Relaxed crystal structures

K2NaScF6 (Fm-3m), relaxed in r2SCAN:
{"group": "Fm-3m", "cell": {"a": 8.436}, "sites": [["K", "8c", 0.25, 0.25, 0.25], ["Na", "4a", 0, 0, 0], ["Sc", "4b", 0.5, 0.5, 0.5], ["F", "24e", 0.2622, 0, 0]]}

K2MgBeF6 (Fm-3m), relaxed in r2SCAN:
{"group": "Fm-3m", "cell": {"a": 7.641}, "sites": [["K", "8c", 0.25, 0.25, 0.25], ["Be", "4a", 0, 0, 0], ["Mg", "4b", 0.5, 0.5, 0.5], ["F", "24e", 0.2363, 0, 0]]}

K2LiBF6 (Fm-3m), relaxed in r2SCAN:
{"group": "Fm-3m", "cell": {"a": 7.576}, "sites": [["K", "8c", 0.25, 0.25, 0.25], ["Li", "4a", 0, 0, 0], ["B", "4b", 0.5, 0.5, 0.5], ["F", "24e", 0.2832, 0, 0]]}

K3BF6 (Fm-3m), relaxed in r2SCAN:
{"group": "Fm-3m", "cell": {"a": 8.188}, "sites": [["K", "8c", 0.25, 0.25, 0.25], ["K", "4a", 0, 0, 0], ["B", "4b", 0.5, 0.5, 0.5], ["F", "24e", 0.3013, 0, 0]]}

K2NaBF6 (Fm-3m), relaxed in HSE06:
{"group": "Fm-3m", "cell": {"a": 7.857}, "sites": [["K", "8c", 0.25, 0.25, 0.25], ["Na", "4a", 0, 0, 0], ["B", "4b", 0.5, 0.5, 0.5], ["F", "24e", 0.2925, 0, 0]]}
